Relaxed structures: amorphous SiO2/HfO2 with an oxide layer of 75% Zr and 25% Te

Each slab has the added oxide between SiO2 below and HfO2 above. Learned potentials melted, quenched and relaxed it. DFT then relaxed only its middle, for up to 12 steps.

A slab (Hf24O112Si24Te2Zr6), relaxed in r2SCAN:
168
Lattice="10.5 0 0 0 10.5 0 0 0 30" pbc="T T F"
O 2.996 5.014 5.29
O 5.246 6.572 5.631
O 5.366 3.873 5.691
Si 4.455 5.193 5.993
O 7.318 8.254 6.226
O 0.257 4.085 6.255
O 7.016 1.911 6.43
Si 1.819 4.564 6.358
O 10.146 8.079 6.58
Si 5.887 7.631 6.716
O 3.101 0.407 6.811
O 2.465 3.141 6.879
Si 5.922 2.995 6.951
O 1.563 6.036 7.021
O 4.772 8.794 6.969
Si 8.675 8.676 7.063
O 8.685 10.321 7.112
O 2.119 8.527 7.397
Si 8.118 1.306 7.464
Si 0.922 7.451 7.46
Si 3.418 9.474 7.544
Si 3.167 1.871 7.559
O 9.255 2.443 7.575
O 4.739 2.2 7.707
Si 10.026 3.853 7.708
O 4.248 5.209 7.651
O 6.521 4.073 8.042
O 9.201 5.213 8.108
O 6.17 6.789 8.089
O 8.483 7.932 8.489
Si 5.619 5.339 8.561
O 7.323 1.287 8.879
O 0.644 3.569 8.862
O 2.486 1.594 9.015
Si 9.276 6.598 9.007
O 0.328 7.123 8.954
O 3.622 9.763 9.147
Si 2.974 0.421 10.121
O 5.419 5.438 10.154
Si 1.144 3.672 10.38
Si 7.487 0.993 10.461
O 8.79 6.274 10.511
O 3.163 6.612 10.576
O 1.385 0.111 10.684
O 9.068 0.534 10.681
O 0.78 5.206 10.719
O 2.71 3.634 10.822
O 5.423 7.972 10.914
O 6.361 10.398 10.925
O 3.983 1.423 10.97
Si 4.699 6.535 11.14
O 0.32 2.517 11.191
Si 0.023 0.937 11.295
O 7.321 2.369 11.289
Si 1.755 6.325 11.333
O 0.994 7.754 11.496
Si 5.21 9.425 11.584
O 3.53 9.701 11.592
Si 3.716 2.786 11.773
O 5.109 3.52 12.079
Si 8.576 5.999 12.09
O 7.407 4.886 12.203
Si 6.708 3.422 12.359
Zr 1.56 9.267 12.514
O 4.739 6.242 12.748
O 8.164 7.464 12.737
O 0.161 0.254 12.75
O 2.16 5.774 12.791
O 9.854 5.544 12.959
O 3.017 2.468 13.207
O 5.536 9.411 13.187
O 6.964 2.915 13.862
O 0.826 3.643 14.035
O 2.865 8.386 14.004
O 0.223 8.514 14.076
Te 8.789 8.7 14.054
Zr 3.389 6.101 14.226
Si 0.012 5.018 14.363
Si 2.216 2.997 14.528
Te 4.273 9.714 14.645
O 1.049 6.101 15.027
O 3.074 4.248 15.258
O 9.309 4.597 15.339
O 8.649 7.603 15.527
O 2.032 1.792 15.557
Zr 7.647 3.581 15.617
O 5.199 8.428 15.561
Hf 1.299 7.967 16.016
O 3.261 6.744 16.231
O 6.489 4.977 16.297
O 7.322 9.847 16.365
O 2.834 9.429 16.491
O 4.807 1.091 16.69
O 0.006 9.225 16.768
O 7.462 2.267 17.029
Zr 2.962 1.26 17.299
Hf 2.493 5.013 17.326
Hf 8.717 8.791 17.327
Hf 4.301 8.212 17.457
O 0.688 4.234 17.585
O 1.116 6.735 17.589
Hf 6.576 0.627 17.654
O 3.109 3.079 18.207
Zr 6.439 5.317 18.236
O 4.369 5.192 18.277
O 5.965 7.3 18.252
O 8.795 7.161 18.545
O 5.07 9.708 18.536
O 8.403 10.316 18.635
O 8.437 4.502 18.711
Zr 10.36 5.53 18.802
O 2.779 0.471 19.096
O 3.408 7.634 19.164
O 5.993 3.842 19.734
O 2.014 5.135 19.665
O 6.287 0.978 19.802
Hf 3.91 3.969 19.957
Hf 4.337 0.335 20.231
O 0.382 7.189 20.15
Hf 5.458 7.568 20.278
O 6.899 6.133 20.398
Hf 8.039 0.247 20.548
Hf 7.86 3.95 20.573
Hf 2.264 6.929 20.584
Hf 8.663 7.444 20.581
O 6.98 8.796 20.566
O 8.777 2.161 20.886
O 4.085 2.222 20.983
O 9.308 5.436 20.992
O 4.146 5.833 21.03
O 4.212 9.038 21.126
O 9.391 9.261 21.1
O 2.777 0.404 22.703
O 8.028 0.404 22.693
O 2.779 3.883 22.702
O 8.029 3.881 22.694
O 2.791 7.393 22.698
O 8.042 7.393 22.689
O 0.059 0.395 22.899
O 5.306 0.394 22.898
O 0.059 3.888 22.9
O 5.307 3.888 22.898
O 0.069 7.391 22.89
O 5.317 7.392 22.886
Hf 4.19 2.142 23.189
Hf 9.442 2.14 23.183
Hf 4.202 5.641 23.18
Hf 9.455 5.639 23.176
Hf 4.202 9.142 23.182
Hf 9.455 9.142 23.174
Hf 1.532 0.392 24.29
Hf 6.785 0.393 24.281
Hf 1.534 3.888 24.289
Hf 6.785 3.888 24.282
Hf 1.54 7.39 24.283
Hf 6.792 7.391 24.274
O 8.087 5.64 24.644
O 8.087 9.144 24.643
O 0.385 2.14 24.712
O 2.828 2.143 24.671
O 5.637 2.142 24.711
O 8.079 2.142 24.662
O 0.395 5.644 24.707
O 2.836 5.64 24.653
O 5.647 5.646 24.703
O 0.394 9.138 24.705
O 2.836 9.143 24.654
O 5.648 9.139 24.704

A slab (Hf24O112Si24Te2Zr6), relaxed in r2SCAN:
168
Lattice="10.5 0 0 0 10.5 0 0 0 30" pbc="T T F"
O 10.183 8.895 5.425
O 0.717 1.18 5.648
O 9.416 6.224 5.696
O 10.373 3.712 5.774
O 7.665 4.291 6.046
O 4.187 0.811 6.143
Si 0.645 10.102 6.12
O 5.076 3.48 6.188
Si 9.2 7.764 6.191
O 7.568 8.087 6.245
O 2.51 2.918 6.325
O 2.205 9.547 6.276
Si 9.216 4.729 6.35
Si 0.905 2.618 6.451
O 4.89 8.663 6.598
Si 3.995 2.358 6.717
Si 6.223 4.49 6.794
O 5.842 6.102 6.755
Si 3.746 9.859 6.817
Si 6.169 7.696 7.054
O 10.27 10.38 7.454
O 9.73 7.758 7.726
O 9.373 4.705 7.98
O 0.59 2.769 8.071
O 4.166 2.169 8.337
O 6.368 3.982 8.322
O 3.679 10.112 8.437
Si 9.988 9.17 8.467
O 6.127 0.39 8.619
O 6.428 7.874 8.677
Si 10.389 3.931 8.993
Si 4.596 0.791 9.1
O 0.977 9.071 9.088
O 8.571 9.499 9.145
O 1.002 4.895 9.62
Si 7.277 10.301 9.698
Si 6.219 4.587 9.826
O 7.079 5.99 10.046
O 9.479 3.262 10.154
O 4.645 4.708 10.278
Si 6.43 7.58 10.291
O 7.839 1.105 10.496
O 4.536 0.973 10.691
Si 1.09 8.592 10.657
O 6.753 9.17 10.738
O 1.711 7.129 10.839
O 4.908 7.4 10.893
O 6.91 3.697 10.975
O 10.351 0.928 11.11
Si 9.08 1.927 11.078
Si 1.228 5.592 11.063
O 10.053 8.523 11.349
O 1.853 9.735 11.492
O 2.251 1.812 11.659
Si 4.058 4.584 11.798
O 2.442 4.853 11.844
O 10.301 5.533 11.849
Si 1.186 0.651 11.958
Si 3.832 1.619 11.999
Zr 8.383 4.602 11.964
O 6.967 7.093 12.225
O 4.361 3.093 12.357
O 8.882 2.712 12.473
Si 5.337 7.119 12.452
O 4.749 5.637 12.829
Te 9.482 7.863 13.048
O 3.968 0.592 13.247
O 4.757 8.242 13.448
O 0.893 0.578 13.548
O 8.616 9.414 13.708
O 8.133 4.964 13.864
O 0.567 8.289 13.995
Zr 4.676 9.844 14.59
O 6.344 0.545 14.879
Hf 1.2 9.911 15.053
Te 1.309 4.488 15.216
O 2.924 3.583 15.281
Si 7.949 4.435 15.373
Hf 7.846 9.875 15.476
O 6.702 3.447 15.579
O 6.223 8.62 15.617
O 2.933 8.999 15.649
O 9.274 3.561 15.817
O 1.746 6.185 15.879
O 4.253 0.964 16.182
O 10.037 9.751 16.188
O 1.258 1.204 16.263
O 7.759 5.8 16.263
Hf 6.099 1.863 16.539
O 8.096 1.135 16.573
Zr 9.927 1.972 16.894
Zr 2.967 2.273 16.991
O 1.016 3.772 16.978
O 4.696 6.406 17.02
Zr 6.612 7.233 17.025
Hf 2.982 7.299 16.988
O 8.137 8.78 17.269
O 4.821 3.275 17.462
Si 9.633 9.27 17.758
O 10.397 8.01 18.35
O 5.981 0.914 18.533
O 3.052 8.583 18.536
O 9.823 0.181 18.555
O 2.613 6 18.643
O 5.867 8.439 18.588
O 3.077 0.934 18.675
O 9.972 2.759 18.705
O 2.692 3.488 18.813
O 6.627 5.849 18.803
Hf 4.395 4.716 18.871
O 9.409 5.418 18.958
Zr 0.825 4.434 19.142
Hf 4.518 9.931 19.119
Si 7.907 4.985 19.449
O 7.446 3.45 19.486
Hf 10.016 1.437 20.268
Hf 6.343 1.918 20.267
O 4.694 3.223 20.264
Hf 9.935 7.338 20.274
Hf 2.745 7.413 20.329
O 8.135 8.221 20.299
Hf 2.833 2.03 20.355
Hf 6.297 7.428 20.357
O 0.996 3.078 20.585
O 4.563 5.954 20.573
O 1.015 5.813 20.68
O 1.08 8.351 20.684
O 4.509 8.565 20.686
O 1.218 0.604 20.803
O 4.601 0.68 20.784
O 8.088 0.919 20.779
O 7.916 5.736 20.88
O 2.831 1.787 22.437
O 6.33 1.785 22.437
O 9.837 1.789 22.439
O 2.83 7.037 22.435
O 6.334 7.033 22.433
O 9.841 7.039 22.436
O 2.828 4.509 22.634
O 6.33 4.507 22.63
O 9.831 4.51 22.63
O 2.832 9.76 22.636
O 6.331 9.757 22.631
O 9.833 9.76 22.635
Hf 1.082 0.375 22.923
Hf 4.581 0.373 22.922
Hf 8.081 0.372 22.922
Hf 1.08 5.626 22.919
Hf 4.579 5.622 22.915
Hf 8.08 5.622 22.918
Hf 2.827 3.037 24.022
Hf 6.328 3.035 24.022
Hf 9.831 3.039 24.022
Hf 2.832 8.286 24.022
Hf 6.331 8.283 24.02
Hf 9.834 8.288 24.024
O 1.081 1.745 24.395
O 4.579 1.74 24.395
O 8.077 1.74 24.393
O 1.077 4.187 24.449
O 4.579 4.181 24.443
O 8.079 4.183 24.445
O 1.081 6.993 24.396
O 4.582 6.988 24.389
O 8.082 6.99 24.389
O 4.583 9.43 24.447
O 8.079 9.432 24.448
O 1.083 9.435 24.452

A slab (Hf24O112Si24Te2Zr6), relaxed in r2SCAN:
168
Lattice="10.5 0 0 0 10.5 0 0 0 30" pbc="T T F"
O 1.71 0.561 5.46
O 2.025 3.406 5.587
O 2.77 6.049 5.849
O 9.518 6.581 5.839
O 8.828 3.955 5.898
O 10.242 9.147 5.933
O 4.935 7.755 5.962
O 2.35 8.626 5.967
Si 1.447 2 6.18
O 10.325 1.927 6.303
Si 1.227 9.735 6.303
O 7.623 1.511 6.408
Si 3.375 7.465 6.418
O 7.717 8.217 6.514
Si 2.111 4.739 6.563
Si 9.323 7.994 6.622
Si 8.882 2.516 6.675
Si 9.522 5.212 6.682
Si 6.15 8.318 6.934
O 5.924 9.937 7.026
O 0.576 4.932 7.061
Si 6.875 0.625 7.574
O 2.175 1.933 7.638
O 3.033 4.495 7.859
O 1.116 10.161 7.892
O 8.635 5.38 8.049
O 3.365 7.484 8.043
O 9.944 7.774 8.128
O 8.842 2.826 8.273
O 5.944 7.46 8.314
O 8.086 10.448 8.419
O 5.98 1.523 8.566
Si 1.67 0.915 8.79
Si 8.258 4.146 9.025
Si 4.543 7.228 9.132
O 6.67 3.954 9.248
Si 3.466 4.445 9.403
O 4.271 3.069 9.535
Si 5.796 2.643 9.685
O 4.403 5.738 9.691
Si 9.672 8.005 9.668
O 2.887 0.436 9.819
Si 8.479 0.035 9.988
O 0.679 1.517 9.959
O 9.798 9.583 10.025
O 8.17 7.541 10.17
O 4.43 8.33 10.257
O 9.025 4.58 10.371
O 8.74 1.533 10.497
O 2.374 4.308 10.613
O 0.218 7.26 10.652
O 7.491 9.87 11.105
O 6.14 2.161 11.177
Si 10.188 1.615 11.277
Si 3.171 0.51 11.436
Si 7.678 8.308 11.525
Si 4.8 8.674 11.776
O 4.617 10.301 11.819
Si 9.383 4.35 11.91
O 3.068 2.046 11.988
O 10.365 3.08 11.973
Si 3.017 3.705 12.017
O 4.556 4.289 12.069
O 6.23 7.939 12.113
Si 10.366 7.221 12.232
O 2.138 10.046 12.291
O 10.002 0.56 12.476
O 8.963 8.041 12.548
O 10.208 5.618 12.614
Zr 6.168 3.438 12.731
O 8.007 4.236 12.732
O 3.712 7.976 12.738
O 1.14 7.673 13.098
O 2.309 4.282 13.332
Si 2.381 8.765 13.273
Zr 8.818 0.032 14.116
O 7.131 9.54 14.475
O 5.641 3.693 14.559
Zr 1.05 5.335 14.603
O 8.408 1.917 14.828
O 2.647 9.024 14.811
O 10.035 9.539 15.122
O 10.482 3.755 15.236
O 10.426 6.647 15.381
Te 8.625 3.625 15.592
Zr 4.516 5.075 15.557
O 2.622 5.952 15.726
O 5.043 6.973 15.806
Zr 6.594 8.484 16.14
O 7.957 7.11 16.152
Zr 3.15 8.032 16.486
Hf 9.717 8.123 16.529
O 4.699 9.237 17.007
O 1.246 8.631 17.128
O 8.139 9.472 17.116
O 4.636 4.221 17.179
O 8.759 3.212 17.387
O 3.123 7.96 18.697
O 9.778 7.972 18.674
O 6.441 8.082 18.778
O 6.387 2.858 18.932
O 9.761 5.255 18.949
O 2.928 5.358 18.937
O 6.452 5.376 18.94
O 10.021 10.499 18.95
O 6.415 0.1 18.997
O 2.969 2.875 18.983
O 2.893 10.498 18.96
Te 1.405 4.083 19.086
Hf 8.048 4.121 19.136
Hf 1.21 9.229 19.058
Hf 4.738 9.32 19.131
Hf 8.118 9.324 19.148
Hf 4.753 4.026 19.211
O 0.973 2.572 20.323
Hf 2.962 1.364 20.435
Hf 6.438 1.473 20.422
O 8.415 2.554 20.355
Hf 3.013 6.732 20.419
Hf 6.442 6.739 20.421
Hf 9.845 6.651 20.356
Hf 9.942 1.235 20.506
O 1.178 7.751 20.462
O 8.188 7.839 20.637
O 4.68 2.55 20.714
O 4.708 7.88 20.657
O 1.234 5.179 20.773
O 1.217 0.051 20.925
O 4.657 0.065 20.869
O 8.184 0.058 20.895
O 4.681 5.33 20.871
O 8.133 5.295 20.916
O 9.926 1.183 22.55
O 9.931 6.429 22.546
O 2.932 1.179 22.556
O 6.432 1.186 22.561
O 2.941 6.427 22.551
O 6.447 6.434 22.555
O 9.936 3.901 22.747
O 2.939 9.152 22.743
O 9.934 9.155 22.74
O 2.937 3.9 22.752
O 6.436 3.907 22.758
O 6.437 9.156 22.75
Hf 1.186 5.014 23.033
Hf 4.687 5.019 23.04
Hf 8.189 5.022 23.037
Hf 1.185 10.268 23.029
Hf 4.687 10.271 23.041
Hf 8.185 10.275 23.035
Hf 2.933 2.429 24.143
Hf 6.434 2.436 24.148
Hf 9.932 2.43 24.139
Hf 2.938 7.681 24.134
Hf 6.442 7.684 24.14
Hf 9.937 7.683 24.13
O 1.177 1.133 24.504
O 4.68 1.137 24.517
O 8.185 1.141 24.513
O 1.186 6.386 24.499
O 4.692 6.387 24.51
O 8.197 6.39 24.512
O 1.184 3.577 24.567
O 4.681 3.58 24.572
O 8.186 3.584 24.568
O 1.188 8.828 24.554
O 4.687 8.828 24.564
O 8.19 8.834 24.561

A slab (Hf24O112Si24Te2Zr6), relaxed in r2SCAN:
168
Lattice="10.5 0 0 0 10.5 0 0 0 30" pbc="T T F"
O 8.546 9.016 5.445
O 9.991 1.163 5.642
O 8.214 6.169 5.675
O 1.482 3.083 6.071
O 9.409 3.753 6.088
Si 7.879 7.685 6.209
Si 9.007 10.452 6.197
O 6.736 4.058 6.271
O 7.59 0.715 6.414
Si 10.462 2.546 6.431
O 2.165 5.665 6.354
O 6.249 7.796 6.364
Si 8.198 4.75 6.518
O 4.088 3.887 6.691
O 3.49 7.952 6.658
Si 2.477 4.132 6.839
O 5.176 10.099 6.88
Si 4.969 8.501 7.102
Si 5.566 3.624 7.319
Si 2.273 7.023 7.252
O 0.841 7.789 7.301
Si 6.334 0.602 7.432
O 9.816 9.944 7.522
O 5.664 2.043 7.632
O 8.616 7.689 7.646
O 10.492 2.224 8.014
Si 10.016 8.405 8.023
O 8.33 4.993 8.135
O 2.137 4.033 8.424
O 5.89 4.426 8.718
O 4.992 8.235 8.691
O 6.987 0.029 8.797
O 2.608 6.528 8.777
Si 7.31 4.896 9.399
Si 10.322 1.793 9.532
O 10.495 8.532 9.545
Si 2.378 5.144 9.591
O 8.838 1.3 9.744
O 0.91 0.611 9.823
O 2.583 9.044 9.822
Si 4.173 8.698 10.035
Si 7.703 0.32 10.214
O 7.613 6.304 10.203
Si 1.103 9.549 10.181
O 10.291 3.038 10.54
O 7.456 3.791 10.607
O 3.571 4.648 10.561
O 1.103 5.251 10.593
O 4.694 10.039 10.762
O 8.451 9.58 10.945
O 4.452 2.223 11.024
O 4.339 7.431 11.012
O 6.722 0.956 11.298
Si 0.727 3.923 11.483
Si 5.139 0.867 11.606
O 1.998 2.924 11.648
Si 3.545 3.41 11.644
O 0.631 9.394 11.747
Si 7.94 6.65 11.779
O 5.668 5.173 11.877
Si 9.532 9.041 12.015
Si 6.96 4.166 12.136
Si 5.236 6.712 12.146
O 9.307 7.455 12.057
O 6.654 7.507 12.314
O 8.087 5.272 12.653
O 0.168 4.328 12.915
O 4.765 0.782 13.165
O 6.635 3.03 13.175
O 3.82 3.765 13.206
O 4.292 6.779 13.448
O 9.34 9.765 13.469
Te 2.916 8.838 13.86
Te 0.037 0.598 14.135
Zr 5.304 2.186 14.598
O 2.058 7.399 14.646
O 1.542 10.062 14.64
Zr 3.581 5.278 14.672
Zr 10.225 4.967 14.752
O 9.915 6.855 15.111
O 4.079 9.192 15.236
O 5.178 4.212 15.397
O 1.668 5.005 15.419
O 6.708 1.142 15.584
O 9.214 3.525 15.634
O 9.683 0.631 15.734
O 3.748 1.961 15.87
O 7.369 6.022 16.208
O 4.065 6.474 16.227
O 7.831 9.121 16.231
Zr 1.431 6.928 16.677
Hf 8.69 7.379 16.687
Si 7.068 10.483 16.668
O 0.946 2.183 16.979
Hf 4.505 8.385 17.049
Hf 9.512 2.281 17.058
Hf 5.795 5.158 17.105
O 0.208 8.527 17.16
O 5.684 9.933 17.321
O 10.325 5.815 17.365
Zr 2.839 2.251 17.597
O 8.014 0.809 17.835
O 2.703 8.349 17.913
O 5.706 7.058 17.976
O 4.201 3.837 18.075
O 2.273 5.955 18.299
O 6.939 4.271 18.459
O 2.613 0.433 18.602
O 8.178 7.408 18.73
O 9.624 3.397 18.782
Hf 0.979 9.474 18.775
Hf 0.603 5.003 19.073
O 1.845 3.407 19.202
O 0.695 7.58 19.591
O 5.831 0.387 19.733
O 9.722 9.771 19.695
Zr 7.731 0.37 19.905
Hf 2.866 7.295 19.943
Hf 6.131 7.31 19.883
O 4.545 8.603 19.873
Hf 3.558 4.12 20.003
Hf 8.131 4.101 19.997
O 4.511 5.989 20.118
Hf 3.919 0.191 20.209
O 3.848 2.169 20.337
O 9.646 5.583 20.317
Hf 9.29 7.653 20.303
O 7.587 2.242 20.649
O 2.186 9.278 20.593
O 2.004 5.536 20.712
O 7.151 5.783 20.74
O 7.372 8.898 20.682
O 3.318 0.407 22.294
O 8.57 0.409 22.303
O 3.317 3.911 22.296
O 8.567 3.912 22.303
O 3.319 7.41 22.294
O 8.569 7.408 22.301
O 0.79 0.414 22.494
O 6.042 0.416 22.493
O 0.789 3.914 22.491
O 6.041 3.915 22.494
O 0.791 7.413 22.493
O 6.043 7.415 22.495
Hf 1.904 2.165 22.778
Hf 7.156 2.165 22.785
Hf 1.905 5.664 22.779
Hf 7.157 5.665 22.787
Hf 1.906 9.164 22.779
Hf 7.158 9.165 22.786
Hf 4.569 0.413 23.879
Hf 9.822 0.413 23.886
Hf 4.57 3.914 23.88
Hf 9.822 3.913 23.885
Hf 4.57 7.414 23.881
Hf 9.822 7.413 23.885
O 3.275 2.162 24.249
O 0.468 2.165 24.307
O 5.716 2.164 24.307
O 8.526 2.165 24.258
O 0.469 5.663 24.305
O 3.277 5.665 24.25
O 5.716 5.663 24.308
O 8.527 5.665 24.261
O 0.468 9.165 24.305
O 3.276 9.162 24.252
O 5.716 9.166 24.307
O 8.528 9.161 24.26

A slab (Hf24O112Si24Te2Zr6), relaxed in r2SCAN:
168
Lattice="10.5 0 0 0 10.5 0 0 0 30" pbc="T T F"
O 1.194 2.421 5.463
O 9.444 0.815 5.823
O 1.853 4.984 5.846
O 3.773 2.955 5.888
O 1.628 7.661 5.941
O 5.391 8.342 6.097
O 7.312 9.922 6.122
O 5.031 0.62 6.237
Si 2.246 3.444 6.181
O 3.962 6.274 6.167
O 1.341 10.381 6.242
Si 0.433 1.247 6.285
O 9.752 8.802 6.411
Si 2.404 6.354 6.536
O 6.418 5.698 6.668
Si 0.856 8.887 6.679
Si 5.823 9.786 6.71
Si 8.786 10.09 6.674
Si 4.861 2.137 6.795
O 6.269 3.005 6.807
Si 5.295 6.881 6.811
Si 6.443 4.4 7.66
O 0.125 1.775 7.788
O 2.088 3.343 7.78
O 2.34 6.485 8.165
O 4.353 1.982 8.347
O 1.108 8.76 8.277
O 5.719 9.681 8.339
O 8.699 10.322 8.29
O 5.27 7.155 8.412
O 5.158 4.375 8.656
O 7.704 4.504 8.691
Si 0.986 2.712 8.768
Si 1.553 7.498 9.178
Si 5.941 8.342 9.268
O 0.121 3.906 9.415
Si 4.497 3.127 9.469
O 0.25 6.641 9.621
O 7.539 8.515 9.755
Si 8.336 9.987 9.797
O 1.248 1.594 9.94
O 3.118 3.608 10.14
Si 7.786 4.549 10.346
O 7.253 0.527 10.398
Si 0.138 5.21 10.366
O 2.273 7.975 10.515
O 5.094 8.419 10.645
O 9.757 10.168 10.607
O 5.392 2.473 10.65
O 7.885 3.028 10.898
O 6.486 5.335 10.918
O 9.121 5.27 10.951
Si 0.463 0.744 11.09
Si 6.8 1.874 11.166
O 1.388 5.098 11.405
Si 2.749 4.18 11.625
O 1.608 10.243 11.722
Si 1.994 8.702 11.934
O 4.054 5.029 12.08
O 10.428 1.746 12.212
Si 4.962 8.302 12.248
Si 5.637 5.354 12.332
O 2.384 3.008 12.627
O 6.644 1.449 12.726
O 3.407 8.516 12.71
O 5.588 6.926 12.799
O 0.786 8.02 12.841
O 5.797 9.468 12.982
Te 9.366 8.11 13.19
O 8.457 10.058 13.206
O 6.423 4.412 13.342
Si 6.888 0.03 13.457
Zr 0.835 2.633 13.834
O 9.006 6.675 14.49
O 9.055 2.493 14.572
O 0.821 4.455 14.606
O 0.717 0.775 14.803
O 9.771 8.879 14.969
O 6.956 0.178 15.06
Zr 7.376 3.941 15.124
Zr 9.185 0.629 15.18
O 2.733 2.174 15.178
Te 2.742 0.283 15.406
O 3.762 4.746 15.57
O 6.539 5.711 15.754
O 6.035 2.736 15.947
Si 9.519 7.459 15.894
Hf 1.797 5.356 16.035
O 4.473 0.71 16.402
O 0.406 6.871 16.375
Zr 4.084 2.897 16.664
Hf 4.908 5.972 16.726
O 8.334 3.974 16.892
O 1.98 0.091 17.049
O 8.501 0.711 16.998
O 2.973 6.89 16.956
O 8.429 7.794 17.013
Zr 6.514 0.598 17.135
O 2.18 3.923 17.288
O 5.141 4.418 18.029
O 5.543 6.854 18.416
O 6.296 9.501 18.469
O 6.332 2.021 18.574
O 3.557 2.162 18.551
Hf 7.404 3.845 18.557
O 0.669 5.65 18.72
Hf 1.963 7.442 18.727
Hf 7.365 7.639 18.708
O 0.805 9.174 18.721
O 1.039 2.112 18.99
Hf 2.228 0.365 19.056
O 7.911 5.728 19.127
O 3.34 8.879 19.216
Zr 2.152 3.954 19.305
O 3.134 6.006 19.595
O 8.966 3.594 19.779
O 9.023 0.393 19.984
Hf 4.981 5.592 20.143
O 8.851 7.731 20.069
Hf 4.965 2.164 20.193
Hf 9.856 5.7 20.176
Hf 5.045 9.388 20.231
Hf 10.059 2.017 20.294
Hf 10.11 9.265 20.296
O 3.732 0.518 20.399
O 3.741 3.814 20.533
O 6.241 3.95 20.579
O 0.853 7.386 20.673
O 6 7.512 20.691
O 1.01 0.345 20.771
O 6.162 0.483 20.783
O 0.751 4.036 20.779
O 4.977 2.198 22.361
O 10.227 2.2 22.359
O 4.975 5.701 22.359
O 10.225 5.702 22.358
O 4.975 9.199 22.358
O 10.226 9.202 22.358
O 2.255 2.192 22.555
O 7.504 2.194 22.556
O 2.254 5.691 22.555
O 7.504 5.692 22.557
O 2.254 9.193 22.555
O 7.504 9.193 22.554
Hf 1.141 0.443 22.844
Hf 6.391 0.442 22.843
Hf 1.141 3.942 22.843
Hf 6.391 3.944 22.844
Hf 1.142 7.443 22.841
Hf 6.391 7.443 22.843
Hf 3.727 2.192 23.945
Hf 8.978 2.193 23.945
Hf 3.726 5.692 23.944
Hf 8.978 5.693 23.943
Hf 3.727 9.191 23.943
Hf 8.977 9.193 23.944
O 5.023 0.444 24.315
O 10.273 0.448 24.317
O 5.022 3.947 24.316
O 10.273 3.948 24.313
O 5.022 7.447 24.316
O 10.273 7.448 24.314
O 2.582 0.442 24.369
O 7.832 0.443 24.368
O 2.581 3.941 24.37
O 7.832 3.942 24.372
O 2.582 7.441 24.367
O 7.833 7.442 24.369
